Relaxed surfaces of AlGe2Si2As (P3m1)

Miller indices refer to the conventional cell with roughly a = 4.0 Å, c = 29.1 Å. A slab's termination, or an adsorbate's site, needn't be the most stable one. Unless it was free, the lattice is the bulk crystal's, which may come from another functional.

A (11-22) slab (18 Al, 18 As, 36 Ge and 36 Si atoms), relaxed in r2SCAN with the first 40 atoms held:
108
Lattice="6.8446 0 0 0 29.377 0 0 0 25.5623" pbc="T T F"
Si 5.704 2.451 10.687
Ge 4.563 17.757 10.771
Si 0 18.532 10.876
Ge 5.704 4.833 11.01
Si 1.141 5.614 11.116
As 0 20.885 11.195
Al 2.282 21.756 11.313
Ge 1.141 7.998 11.44
Si 3.422 8.779 11.546
As 2.282 24.15 11.639
Al 4.563 25.031 11.758
Ge 3.422 11.162 11.869
Si 5.704 11.943 11.975
As 4.563 27.425 12.083
Al 0 28.311 12.203
Ge 5.704 14.326 12.299
Si 1.141 15.108 12.405
Ge 0 1.395 12.538
Si 2.282 2.185 12.645
Ge 1.141 17.491 12.729
Si 3.422 18.266 12.834
Ge 2.282 4.568 12.968
Si 4.563 5.349 13.074
As 3.422 20.619 13.153
Al 5.704 21.49 13.271
Ge 4.563 7.732 13.398
Si 0 8.513 13.504
As 5.704 23.884 13.596
Al 1.141 24.765 13.716
Ge 0 10.896 13.827
Si 2.282 11.677 13.933
As 1.141 27.159 14.041
Al 3.422 28.045 14.161
Ge 2.282 14.06 14.257
Si 4.563 14.842 14.363
Ge 3.422 1.13 14.495
Si 5.704 1.92 14.603
Ge 4.563 17.225 14.686
Si 0 18 14.792
Ge 5.704 4.302 14.926
As 6.604 21.394 7.059
Ge 5.855 4.535 7.233
Ge 0.915 8.488 7.305
As 2.094 24.755 7.443
Si 0.723 6.099 7.84
Ge 3.201 11.702 7.765
Al 1.859 22.362 7.806
As 4.346 28.078 7.85
Ge 5.423 14.92 8.129
Si 6.149 19.309 8.113
Si 2.998 9.33 8.2
Al 4.197 25.682 8.221
Ge 6.692 2.229 8.457
Si 5.278 12.554 8.617
Al 6.419 29.048 8.614
Ge 1.216 17.985 8.744
Si 3.817 18.828 8.721
Si 0.681 15.665 8.991
Ge 2.434 5.07 9.084
Si 4.733 5.781 9.087
As 3.404 21.144 9.223
Si 1.996 2.772 9.264
Al 5.694 21.992 9.26
Ge 4.628 8.175 9.465
Si 0.044 9.017 9.544
As 5.693 24.431 9.655
Al 1.151 25.269 9.668
Ge 0.031 11.393 9.915
Si 2.307 12.196 9.987
As 1.09 27.734 10.04
Al 3.431 28.482 10.126
Ge 2.301 14.579 10.343
Si 4.598 15.374 10.409
Ge 3.472 1.538 10.616
Si 1.107 5.158 14.999
As 0.014 20.364 15.149
Ge 1.249 7.507 15.365
Al 2.35 21.113 15.369
Si 3.566 8.179 15.559
As 2.297 23.593 15.578
Ge 3.484 10.587 15.784
Al 4.609 24.39 15.775
Si 5.738 11.385 15.905
As 4.615 26.844 15.984
Ge 5.779 13.757 16.156
Al 0.029 27.784 16.234
Si 1.175 14.606 16.32
Ge 2.576 3.933 16.373
Ge 6.657 0.912 16.527
Si 2.117 1.652 16.542
Ge 0.961 16.97 16.767
Si 3.437 17.734 16.803
Si 6.524 8.31 16.944
Al 5.383 21.201 16.903
Si 4.718 4.504 17.116
Si 1.987 11.551 17.344
Al 0.857 24.526 17.289
As 3.302 20.093 17.38
Ge 4.558 7.089 17.6
Si 4.331 14.769 17.714
Al 3.167 27.733 17.678
As 5.604 23.437 17.815
Ge 3.854 0.781 17.907
Ge 6.716 10.509 17.96
Si 5.556 2.378 18.262
Ge 5.271 16.875 18.314
As 1.045 26.757 18.268
Ge 2.205 13.726 18.379

A (01-11) slab (18 Al, 18 As, 36 Ge and 36 Si atoms), relaxed in r2SCAN with the first 40 atoms held:
108
Lattice="7.9035 0 0 -1.9759 29.3105 0 0 0 24.0165" pbc="T T F"
Si 1.976 9.998 10.259
Si 5.928 9.998 10.259
As 1.976 28.686 10.359
As 5.928 28.686 10.359
Al 1.976 26.287 10.641
Al 5.928 26.287 10.641
Ge 0 15.69 10.738
Ge 3.952 15.69 10.738
Si 0 13.302 11.019
Si 3.952 13.302 11.019
Ge 1.976 2.864 11.097
Ge 5.928 2.864 11.097
Al 1.976 0.397 11.387
Al 5.928 0.397 11.387
Ge 1.976 18.996 11.498
Ge 5.928 18.996 11.498
Si 1.976 16.607 11.779
Si 5.928 16.607 11.779
Ge 0 6.176 11.857
Ge 3.952 6.176 11.857
Si 0 3.789 12.137
Si 3.952 3.789 12.137
As 0 22.264 12.263
As 3.952 22.264 12.263
Si 0 19.906 12.54
Si 3.952 19.906 12.54
Ge 1.976 9.481 12.617
Ge 5.928 9.481 12.617
Si 1.976 7.092 12.898
Si 5.928 7.092 12.898
As 1.976 25.67 13.011
As 5.928 25.67 13.011
Al 1.976 23.27 13.293
Al 5.928 23.27 13.293
Ge 0 12.786 13.377
Ge 3.952 12.786 13.377
Si 0 10.397 13.658
Si 3.952 10.397 13.658
As 0 29.085 13.758
As 3.952 29.085 13.758
As 0.042 28.477 6.597
As 3.917 28.459 6.585
Ge 2.046 15.466 7.047
Al -0.691 26.481 7.643
Al 4.653 26.47 7.639
Si 5.181 12.979 7.736
Ge 3.914 18.803 7.803
Al 5.926 29.167 7.833
Ge 5.785 15.222 7.937
Al 1.987 29.088 7.895
Ge 5.889 5.951 8.052
Ge -0.046 2.34 8.22
Ge 4.034 2.281 8.231
Si 2.92 13.576 8.163
Si 0.074 16.148 8.365
Si 3.832 16.497 8.388
Ge -0.034 18.552 8.614
As 1.944 21.945 8.631
As 5.93 21.93 8.609
Si 2.01 3.447 8.702
Si 5.924 3.641 8.759
Ge 2.054 5.797 8.96
Ge 3.954 9.215 9.045
Si 2.058 19.646 9.106
Si 5.785 19.635 9.104
Si -0.123 6.621 9.439
Si 4.114 6.856 9.486
Ge -0.002 8.962 9.602
As 3.922 25.246 9.617
As 0.028 25.252 9.621
Al -0.024 22.744 9.79
Al 3.951 22.731 9.765
Ge 1.949 12.376 9.978
Ge 5.921 12.384 9.99
Ge 1.986 16.043 14.165
Ge 5.918 16.011 14.156
Al 0.059 26.581 14.164
Al 3.893 26.577 14.168
Al -0.007 1.022 14.309
Al 3.958 1.046 14.324
Si 2.007 13.626 14.501
Si 5.898 13.611 14.492
Ge 0.14 3.425 14.556
Ge 3.829 3.461 14.585
Si -0.018 17.184 14.73
Si 3.968 17.153 14.866
Ge 3.985 19.522 14.949
Ge -0.036 19.533 14.96
Si 5.955 4.383 15.074
Ge 2.056 6.601 15.285
Ge 5.815 6.727 15.348
As 1.974 22.474 15.7
Si 0.025 7.724 15.831
As 5.925 22.77 15.756
Si 1.951 4.261 15.914
Ge 3.945 9.675 16.024
Ge -0.008 10.102 16.094
Si 1.982 20.1 16.207
Al 0.131 23.917 16.19
Al 3.816 23.916 16.192
Si 5.918 20.278 16.274
Si 2.142 11.171 16.444
Si 5.747 11.167 16.451
As 0.705 26.219 16.568
As 3.243 26.219 16.57
Si 3.898 7.381 16.667
Ge 2.619 13.416 16.882
Ge 5.275 13.418 16.869

A (01-12) slab (12 Al, 12 As, 24 Ge and 24 Si atoms), relaxed in r2SCAN with the first 26 atoms held:
72
Lattice="3.9517 0 0 0 29.9039 0 0 0 27.0371" pbc="T T F"
Si 1.976 16.931 11.221
As 1.976 26.074 11.415
Si 0 20.294 11.602
As 0 29.553 11.769
Al 1.976 23.722 11.968
Ge 1.976 3.198 12.106
Al 0 27.201 12.322
Ge 0 6.576 12.484
Al 1.976 0.781 12.675
Ge 1.976 9.946 12.864
Si 0 4.236 13.034
Ge 0 13.315 13.243
Si 1.976 7.604 13.414
Ge 1.976 16.685 13.623
Si 0 10.974 13.794
Ge 0 20.055 14.002
Si 1.976 14.344 14.173
As 1.976 23.389 14.39
Si 0 17.714 14.553
As 0 26.858 14.747
Si 1.976 21.077 14.934
As 1.976 0.432 15.101
Al 0 24.506 15.3
Ge 0 3.982 15.438
Al 1.976 27.984 15.654
Ge 1.976 7.359 15.816
Ge 1.976 14.68 6.615
As 1.976 21.533 7.426
Si 1.976 12.4 7.614
Si 0 11.084 7.662
Si 0 15.625 7.693
Ge 0 18.002 7.887
As 0 25.048 7.875
As 1.976 28.604 8.151
Si 1.976 19.362 8.338
Al 0 22.677 8.466
Al 1.976 26.231 8.842
Ge 1.976 5.932 9.072
Al 0 29.492 9.238
Ge 0 2.21 9.313
Ge 0 9.388 9.5
Si 1.976 3.574 9.677
Si 0 6.944 9.979
Ge 1.976 12.573 10.038
Ge 0 15.991 10.213
Si 1.976 10.255 10.552
Ge 1.976 19.253 10.741
Si 0 13.647 10.853
As 0 22.594 11.008
Al 0 1.592 15.992
Ge 0 10.74 16.118
Si 1.976 4.955 16.405
Ge 1.976 14.056 16.559
Si 0 8.433 16.701
Ge 0 17.344 17.026
Si 1.976 11.661 17.121
Ge 1.976 20.973 17.347
Si 1.976 18.58 17.476
Si 0 14.942 17.617
As 0 24.23 17.821
Al 1.976 25.567 18.089
As 1.976 28.028 18.235
Al 0 29.448 18.405
As 0 1.922 18.549
Al 1.976 3.489 18.505
Si 0 21.767 18.61
Ge 0 8.924 19.076
Si 1.976 10.328 19.257
Ge 1.976 12.641 19.638
Ge 1.976 5.655 19.656
Ge 0 14.096 19.959
Si 0 6.794 20.242

A (01-12) slab (12 Al, 12 As, 24 Ge and 24 Si atoms), relaxed in r2SCAN with the first 26 atoms held:
72
Lattice="3.9517 0 0 0 29.9039 0 0 0 27.0371" pbc="T T F"
Si 1.976 16.931 11.221
As 1.976 26.074 11.415
Si 0 20.294 11.602
As 0 29.553 11.769
Al 1.976 23.722 11.968
Ge 1.976 3.198 12.106
Al 0 27.201 12.322
Ge 0 6.576 12.484
Al 1.976 0.781 12.675
Ge 1.976 9.946 12.864
Si 0 4.236 13.034
Ge 0 13.315 13.243
Si 1.976 7.604 13.414
Ge 1.976 16.685 13.623
Si 0 10.974 13.794
Ge 0 20.055 14.002
Si 1.976 14.344 14.173
As 1.976 23.389 14.39
Si 0 17.714 14.553
As 0 26.858 14.747
Si 1.976 21.077 14.934
As 1.976 0.432 15.101
Al 0 24.506 15.3
Ge 0 3.982 15.438
Al 1.976 27.984 15.654
Ge 1.976 7.359 15.816
Ge 1.976 14.658 6.613
As 1.976 21.501 7.416
Si 0 11.065 7.635
Si 1.976 12.381 7.612
Si 0 15.605 7.684
Ge 0 17.978 7.887
As 0 25.025 8.062
As 1.976 28.61 8.147
Si 1.976 19.333 8.339
Al 0 22.605 8.453
Al 1.976 26.241 8.839
Ge 1.976 5.915 9.098
Al 0 29.48 9.233
Ge 0 2.195 9.306
Ge 0 9.389 9.497
Si 1.976 3.555 9.674
Si 0 6.949 9.979
Ge 1.976 12.566 10.032
Ge 0 15.988 10.212
Si 1.976 10.25 10.553
Ge 1.976 19.252 10.74
Si 0 13.642 10.849
As 0 22.594 11.002
Al 0 1.593 15.992
Ge 0 10.742 16.118
Si 1.976 4.955 16.403
Ge 1.976 14.057 16.559
Si 0 8.436 16.699
Ge 0 17.343 17.024
Si 1.976 11.662 17.123
Ge 1.976 20.971 17.347
Si 1.976 18.579 17.476
Si 0 14.944 17.617
As 0 24.228 17.82
Al 1.976 25.572 18.058
As 1.976 28.034 18.234
Al 0 29.453 18.41
As 0 1.925 18.549
Al 1.976 3.492 18.503
Si 0 21.769 18.606
Ge 0 8.923 19.075
Si 1.976 10.329 19.258
Ge 1.976 12.643 19.634
Ge 1.976 5.658 19.655
Ge 0 14.098 19.958
Si 0 6.794 20.241

A (11-23) slab (18 Al, 18 As, 36 Ge and 36 Si atoms), relaxed in r2SCAN with the first 42 atoms held:
108
Lattice="6.8446 0 0 3.4223 29.7074 0 0 0 25.0961" pbc="T T F"
Si 3.422 8.287 10.384
Si 6.845 18.063 10.359
Al 3.422 28.128 10.392
As 6.845 20.389 10.832
Ge 6.845 0.854 10.887
Ge 3.422 10.644 10.864
Si 2.282 1.635 11.046
Si 5.704 11.416 11.021
Al 9.126 21.251 11.008
Ge 2.282 3.991 11.526
Ge 5.704 13.772 11.501
As 9.126 23.619 11.49
Si 4.563 4.763 11.683
Si 7.985 14.546 11.659
Al 4.563 24.49 11.667
Ge 7.985 16.902 12.139
As 4.563 26.857 12.149
Ge 4.563 7.12 12.163
Si 6.845 7.893 12.32
Si 3.422 17.668 12.295
Al 6.845 27.733 12.328
Ge 3.422 0.46 12.823
Ge 6.845 10.249 12.8
As 3.422 19.995 12.768
Al 5.704 20.857 12.944
Si 5.704 1.241 12.982
Si 2.282 11.022 12.958
Ge 2.282 13.378 13.437
As 5.704 23.224 13.426
Ge 5.704 3.597 13.462
Si 1.141 4.369 13.619
Si 4.563 14.151 13.595
Al 7.985 24.096 13.603
Ge 1.141 6.726 14.099
Ge 4.563 16.508 14.075
As 7.985 26.463 14.085
Si 6.845 17.274 14.231
Si 3.422 7.499 14.257
Al 3.422 27.339 14.264
Ge 3.422 9.855 14.736
As 6.845 19.601 14.705
Ge 6.845 0.066 14.759
As 7.035 20.259 7.005
Ge 6.988 1.366 7.135
Ge 3.568 10.753 7.07
As 8.899 24.34 7.325
Ge 2.052 5.068 7.368
Ge 5.403 14.693 7.38
Al 8.781 21.881 7.573
Si 5.312 12.25 7.769
Si 1.954 2.708 7.888
Ge 4.435 8.274 8.132
Si 7.539 15.587 8.137
Si 3.622 18.411 8.138
As 4.314 27.723 8.067
Al 4.138 25.253 8.169
Si 4.159 5.84 8.252
Ge 8.05 18.048 8.261
Al 6.453 28.47 8.831
Si 6.607 8.767 8.891
Ge 6.994 11.08 8.948
As 3.52 20.697 8.925
Al 5.828 21.425 8.869
Ge 3.466 1.212 8.957
Si 2.437 11.829 9.02
Si 5.729 2.063 9.105
Ge 2.293 14.262 9.497
As 5.693 23.903 9.469
Ge 5.686 4.466 9.557
Al 7.984 24.765 9.585
Si 1.171 5.104 9.682
Si 4.609 15.009 9.707
Ge 1.165 7.453 10.24
Ge 4.52 17.377 10.164
As 7.985 27.186 10.179
Si 2.251 0.935 14.889
Si 5.733 10.575 14.925
Al 9.18 20.348 14.996
Ge 2.281 3.253 15.44
Ge 5.7 12.939 15.367
As 9.146 22.81 15.398
Si 4.575 3.996 15.614
Si 7.998 13.705 15.6
Al 4.629 23.514 15.718
Ge 4.489 6.424 16.12
Si 6.727 7.302 16.136
Ge 7.946 16.136 16.089
As 4.478 26.054 16.103
Si 3.385 17.014 16.159
Al 6.77 26.841 16.257
Ge 7.028 29.308 16.273
Si 2.193 9.823 16.819
Al 5.629 19.817 16.831
Ge 6.624 9.565 16.926
Ge 2.708 12.267 16.944
Si 5.789 0.164 16.955
Ge 6.157 2.682 16.988
As 3.252 19.237 16.955
Al 7.683 23.57 17.191
Ge 1.463 6.037 17.349
Al 9.627 27.222 17.43
Ge 4.826 15.629 17.451
Si 6.431 17.315 17.586
As 5.679 22.282 17.609
Si 1.452 3.599 17.733
Si 4.844 13.19 17.67
Si 3.148 7.641 17.842
As 7.804 25.823 18.232

A (01-13) slab (12 Al, 12 As, 24 Ge and 24 Si atoms), relaxed in r2SCAN with the first 36 atoms held:
72
Lattice="3.9517 0 0 -1.9759 30.8675 0 0 0 24.4836" pbc="T T F"
Ge 1.976 3.478 10.187
Ge 0 6.877 10.198
Ge 1.976 10.268 10.212
Ge 0 13.659 10.226
Ge 1.976 17.049 10.24
As 1.976 30.78 10.235
Ge 0 20.441 10.253
As 1.976 23.797 10.279
As 0 27.284 10.259
Al 1.976 1.136 11.014
Si 0 4.609 10.998
Si 1.976 7.999 11.012
Si 0 11.391 11.026
Si 1.976 14.781 11.039
Al 1.976 28.502 11.039
Si 0 18.173 11.053
Si 1.976 21.558 11.069
Al 0 25.005 11.062
Ge 0 4.616 13.415
Ge 1.976 8.015 13.426
Ge 0 11.406 13.44
As 1.976 1.051 13.463
Ge 1.976 14.797 13.453
Ge 0 18.187 13.467
Ge 1.976 21.579 13.48
As 0 24.935 13.506
As 1.976 28.422 13.486
Al 0 2.274 14.241
Si 1.976 5.748 14.226
Si 0 9.138 14.24
Si 1.976 12.529 14.253
Si 0 15.92 14.267
Si 1.976 19.311 14.28
Si 0 22.696 14.296
Al 1.976 26.144 14.29
Al 0 29.64 14.266
Ge 1.975 5.734 6.653
Ge -0.001 16.002 6.651
As 0 29.515 6.716
As 0.001 22.647 6.764
As 1.976 26.035 6.857
Ge -0.002 8.993 7.437
Ge 1.974 12.598 7.361
Ge 0 2.176 7.54
Ge 1.978 19.24 7.564
Si 1.976 3.557 7.733
Si -0.001 6.65 7.727
Al 1.977 23.789 7.735
Al 0 27.276 7.691
Al 1.976 30.486 7.727
Si 1.974 10.261 7.783
Si -0.001 13.844 7.765
Si 1.975 16.878 7.794
Si 0.001 20.581 7.8
Ge 1.974 5.992 16.648
Ge 0 9.011 16.698
Ge 1.973 12.546 16.689
Ge -0.001 16.109 16.706
Ge 0.002 22.809 16.707
As -0.003 2.213 16.81
Ge 1.976 19.178 16.751
As 1.978 25.919 16.827
As 0 29.601 16.812
Si 0 20.463 16.928
Al 1.974 3.605 16.967
Si -0.003 13.779 17.027
Si 1.976 10.233 17.104
Al 0.002 27.224 17.052
Al 1.977 30.777 17.549
Si -0.001 6.843 17.773
Si 1.975 17.006 17.804
Si 1.978 23.662 17.883

A (01-13) slab (12 Al, 12 As, 24 Ge and 24 Si atoms), relaxed in r2SCAN with the first 36 atoms held:
72
Lattice="3.9517 0 0 -1.9759 30.8675 0 0 0 24.4836" pbc="T T F"
Ge 1.976 3.478 10.187
Ge 0 6.877 10.198
Ge 1.976 10.268 10.212
Ge 0 13.659 10.226
Ge 1.976 17.049 10.24
As 1.976 30.78 10.235
Ge 0 20.441 10.253
As 1.976 23.797 10.279
As 0 27.284 10.259
Al 1.976 1.136 11.014
Si 0 4.609 10.998
Si 1.976 7.999 11.012
Si 0 11.391 11.026
Si 1.976 14.781 11.039
Al 1.976 28.502 11.039
Si 0 18.173 11.053
Si 1.976 21.558 11.069
Al 0 25.005 11.062
Ge 0 4.616 13.415
Ge 1.976 8.015 13.426
Ge 0 11.406 13.44
As 1.976 1.051 13.463
Ge 1.976 14.797 13.453
Ge 0 18.187 13.467
Ge 1.976 21.579 13.48
As 0 24.935 13.506
As 1.976 28.422 13.486
Al 0 2.274 14.241
Si 1.976 5.748 14.226
Si 0 9.138 14.24
Si 1.976 12.529 14.253
Si 0 15.92 14.267
Si 1.976 19.311 14.28
Si 0 22.696 14.296
Al 1.976 26.144 14.29
Al 0 29.64 14.266
Ge 1.976 5.739 6.666
Ge 0 16.005 6.657
As 0 29.554 6.701
As 0 22.636 6.759
As 1.976 26.058 7.069
Ge 0 9.002 7.42
Ge 1.976 12.602 7.361
Ge 0 2.181 7.539
Ge 1.976 19.24 7.558
Si 1.976 3.56 7.734
Si 0 6.659 7.73
Al 1.976 23.735 7.741
Al 0 27.327 7.684
Al 1.975 30.495 7.722
Si 1.976 10.265 7.785
Si 0 13.848 7.768
Si 1.976 16.881 7.798
Si 0 20.571 7.801
Ge 1.976 5.981 16.649
Ge 0 9.025 16.696
Ge 1.976 12.557 16.687
Ge 0 16.123 16.708
Ge 1.976 19.192 16.747
Ge 0 22.824 16.707
As 0 2.205 16.806
As 1.976 25.935 16.821
As 0 29.622 16.802
Si 0 20.477 16.932
Al 1.976 3.591 16.969
Si 0 13.794 17.031
Al 0 27.25 17.038
Si 1.976 10.245 17.123
Al 1.976 30.778 17.624
Si 0 6.851 17.746
Si 1.976 17.022 17.803
Si 1.976 23.681 17.88

A (10-12) slab (24 Al, 24 As, 48 Ge and 48 Si atoms), relaxed in r2SCAN with the first 52 atoms held:
144
Lattice="7.9035 0 0 0 29.9039 0 0 0 27.0485" pbc="T T F"
Al 1.976 25.373 11.186
Al 5.928 25.373 11.186
As 0 21.039 11.339
As 3.952 21.039 11.339
Si 0 2.147 11.584
Si 3.952 2.147 11.584
As 1.976 27.725 11.739
As 5.928 27.725 11.739
Si 1.976 8.624 11.936
Si 5.928 8.624 11.936
Ge 0 4.487 12.135
Ge 3.952 4.487 12.135
Si 0 15.103 12.287
Si 3.952 15.103 12.287
Ge 1.976 10.965 12.486
Ge 5.928 10.965 12.486
Al 1.976 21.634 12.651
Al 5.928 21.634 12.651
Ge 0 17.444 12.837
Ge 3.952 17.444 12.837
Al 0 28.334 13.054
Al 3.952 28.334 13.054
As 1.976 23.986 13.204
As 5.928 23.986 13.204
Si 1.976 4.993 13.426
Si 5.928 4.993 13.426
Ge 0 0.849 13.623
Ge 3.952 0.849 13.623
Si 0 11.472 13.777
Si 3.952 11.472 13.777
Ge 1.976 7.335 13.976
Ge 5.928 7.335 13.976
Si 1.976 17.944 14.127
Si 5.928 17.944 14.127
Ge 0 13.812 14.327
Ge 3.952 13.812 14.327
Al 0 24.59 14.518
Al 3.952 24.59 14.518
As 1.976 20.255 14.67
As 5.928 20.255 14.67
Si 1.976 1.364 14.916
Si 5.928 1.364 14.916
As 0 26.942 15.071
As 3.952 26.942 15.071
Si 0 7.841 15.267
Si 3.952 7.841 15.267
Ge 1.976 3.704 15.466
Ge 5.928 3.704 15.466
Si 1.976 14.32 15.618
Si 5.928 14.32 15.618
Ge 0 10.182 15.818
Ge 3.952 10.182 15.818
Ge 3.933 1.974 7.181
Ge 0.028 2.013 7.345
Ge 1.99 7.899 7.268
Si 7.13 12.992 7.34
Ge 3.994 15.478 7.395
As 1.969 22.022 7.71
As 5.941 22.06 7.699
Si 4.856 13.303 7.824
Ge 5.959 7.956 8.039
Si 1.118 19.889 8.012
Si 6.77 19.922 8.014
Ge 7.837 15.058 8.088
As 0.036 29.021 8.188
As 3.898 28.989 8.193
Si 2.021 3.047 8.324
Si 5.897 3.008 8.27
Al 4.649 26.717 8.413
Al 7.202 26.745 8.439
Si 0.149 9.049 8.532
Si 3.858 9.044 8.514
Ge 1.98 5.558 8.726
Ge 5.932 5.484 8.895
Si 2.066 15.788 8.897
Si 5.833 15.966 8.931
Ge 3.958 11.471 9.065
Ge 7.88 11.466 9.083
Al 3.96 22.314 9.135
Al -0.001 22.376 9.143
Ge 1.928 18.168 9.479
Ge 5.947 18.28 9.539
Al 5.917 29.168 9.647
Al 1.969 29.145 9.688
As 3.926 24.786 9.805
As 0.027 24.85 9.823
Si 0.057 5.758 10.151
Si 3.903 5.765 10.152
Ge 1.973 1.646 10.342
Ge 5.929 1.664 10.334
Si 1.976 12.15 10.347
Si 5.934 12.154 10.402
Ge 3.958 8.079 10.716
Ge 7.899 8.067 10.722
Si 0.008 18.719 10.838
Si 3.923 18.741 10.765
Ge 1.979 14.533 10.97
Ge 5.934 14.575 10.963
Al 3.951 20.86 16.014
Al -0.001 20.903 16.07
Ge 1.953 16.656 16.242
Ge 5.929 16.686 16.155
Al 1.977 27.584 16.361
Al 5.925 27.583 16.362
As 3.951 23.323 16.559
Si 0.013 4.101 16.691
Si 3.957 4.183 16.707
As 7.901 23.351 16.739
Ge 1.974 0.133 16.942
Ge 5.92 0.132 16.94
Ge 7.881 6.429 17.197
Si 5.961 10.399 17.2
Si 1.949 10.548 17.187
Ge 3.934 6.508 17.278
Si 3.989 16.967 17.536
Ge 5.955 12.787 17.62
Si 7.839 16.957 17.596
Ge 1.954 13.001 17.709
As 3.947 19.378 18.036
Al 2.074 23.938 18.038
Al 5.825 23.938 18.04
As 7.898 19.563 18.181
Si 3.949 0.598 18.288
Si 7.896 0.581 18.282
Si 7.806 14.052 18.394
Si 4.061 13.938 18.458
Si 5.943 6.658 18.593
As 1.985 26.506 18.64
As 5.914 26.505 18.642
Si 1.956 6.475 18.663
Ge 1.044 8.72 18.722
Ge 0.099 3.091 18.913
Ge 3.835 3.117 18.898
Al 2.077 20.611 18.93
Al 5.816 20.618 18.925
Al 3.949 28.021 18.895
Al 7.9 27.994 18.885
Si 5.926 4.293 19.233
Ge 6.481 9.064 19.357
Ge 4.61 15.904 19.613
Ge 7.247 15.939 19.708
Si 1.949 4.318 20.051
As 2.686 22.631 20.095
As 5.21 22.633 20.098

A (10-12) slab (24 Al, 24 As, 48 Ge and 48 Si atoms), relaxed in r2SCAN with the first 52 atoms held:
144
Lattice="7.9035 0 0 0 29.9039 0 0 0 27.0485" pbc="T T F"
Al 1.976 25.373 11.186
Al 5.928 25.373 11.186
As 0 21.039 11.339
As 3.952 21.039 11.339
Si 0 2.147 11.584
Si 3.952 2.147 11.584
As 1.976 27.725 11.739
As 5.928 27.725 11.739
Si 1.976 8.624 11.936
Si 5.928 8.624 11.936
Ge 0 4.487 12.135
Ge 3.952 4.487 12.135
Si 0 15.103 12.287
Si 3.952 15.103 12.287
Ge 1.976 10.965 12.486
Ge 5.928 10.965 12.486
Al 1.976 21.634 12.651
Al 5.928 21.634 12.651
Ge 0 17.444 12.837
Ge 3.952 17.444 12.837
Al 0 28.334 13.054
Al 3.952 28.334 13.054
As 1.976 23.986 13.204
As 5.928 23.986 13.204
Si 1.976 4.993 13.426
Si 5.928 4.993 13.426
Ge 0 0.849 13.623
Ge 3.952 0.849 13.623
Si 0 11.472 13.777
Si 3.952 11.472 13.777
Ge 1.976 7.335 13.976
Ge 5.928 7.335 13.976
Si 1.976 17.944 14.127
Si 5.928 17.944 14.127
Ge 0 13.812 14.327
Ge 3.952 13.812 14.327
Al 0 24.59 14.518
Al 3.952 24.59 14.518
As 1.976 20.255 14.67
As 5.928 20.255 14.67
Si 1.976 1.364 14.916
Si 5.928 1.364 14.916
As 0 26.942 15.071
As 3.952 26.942 15.071
Si 0 7.841 15.267
Si 3.952 7.841 15.267
Ge 1.976 3.704 15.466
Ge 5.928 3.704 15.466
Si 1.976 14.32 15.618
Si 5.928 14.32 15.618
Ge 0 10.182 15.818
Ge 3.952 10.182 15.818
Ge 3.928 1.988 7.199
Ge 0.027 2.002 7.262
Ge 1.99 7.886 7.269
Si 7.133 12.989 7.338
Ge 3.995 15.472 7.393
As 1.968 22.019 7.713
As 5.941 22.057 7.698
Si 4.858 13.298 7.818
Si 1.115 19.892 8.023
Si 6.764 19.914 8
Ge 5.96 7.953 8.057
Ge 7.836 15.057 8.084
As 0.038 29.017 8.188
As 3.897 28.986 8.191
Si 1.995 3.04 8.314
Si 5.915 2.996 8.258
Al 4.65 26.717 8.418
Al 7.202 26.746 8.436
Si 0.156 9.05 8.53
Si 3.853 9.042 8.514
Ge 1.979 5.547 8.726
Ge 5.931 5.47 8.892
Si 2.067 15.786 8.894
Si 5.833 15.964 8.93
Ge 3.958 11.47 9.064
Ge 7.881 11.466 9.081
Al 3.962 22.314 9.137
Al 7.899 22.383 9.145
Ge 1.931 18.165 9.477
Ge 5.948 18.279 9.537
Al 5.917 29.169 9.644
Al 1.969 29.147 9.687
As 0.027 24.849 9.825
As 3.926 24.783 9.807
Si 0.055 5.756 10.15
Si 3.903 5.763 10.151
Ge 1.976 1.649 10.339
Ge 5.927 1.668 10.329
Si 1.977 12.15 10.347
Si 5.934 12.154 10.4
Ge 3.958 8.074 10.716
Ge 7.899 8.065 10.721
Si 0.009 18.719 10.836
Si 3.924 18.741 10.765
Ge 1.978 14.533 10.968
Ge 5.934 14.574 10.962
Al 3.952 20.861 16.018
Al -0.001 20.906 16.067
Ge 1.962 16.659 16.245
Ge 5.931 16.688 16.16
Al 1.977 27.583 16.362
Al 5.925 27.583 16.363
As 3.952 23.325 16.56
Si 0.012 4.11 16.692
Si 3.958 4.19 16.71
As 7.902 23.351 16.742
Ge 1.973 0.133 16.942
Ge 5.921 0.133 16.941
Ge 7.883 6.434 17.199
Si 5.959 10.401 17.2
Si 1.949 10.555 17.187
Ge 3.934 6.514 17.279
Si 3.995 16.943 17.546
Ge 5.94 12.788 17.624
Si 7.846 17.011 17.595
Ge 1.957 13.003 17.708
As 3.949 19.372 18.031
Al 2.077 23.937 18.041
Al 5.825 23.938 18.042
As 7.9 19.577 18.187
Si 3.949 0.597 18.29
Si 7.896 0.58 18.286
Si 4.051 13.951 18.457
Si 7.798 14.002 18.453
Si 5.945 6.672 18.595
As 1.985 26.506 18.642
As 5.914 26.506 18.644
Si 1.956 6.492 18.668
Ge 1.04 8.737 18.729
Ge 0.098 3.092 18.919
Ge 3.835 3.117 18.904
Al 2.092 20.614 18.931
Al 5.806 20.619 18.927
Al 3.949 28.021 18.897
Al 7.901 27.994 18.888
Si 5.925 4.295 19.245
Ge 6.479 9.078 19.368
Ge 4.59 15.911 19.649
Ge 7.24 15.94 19.677
Si 1.949 4.325 20.05
As 2.687 22.635 20.101
As 5.214 22.636 20.103
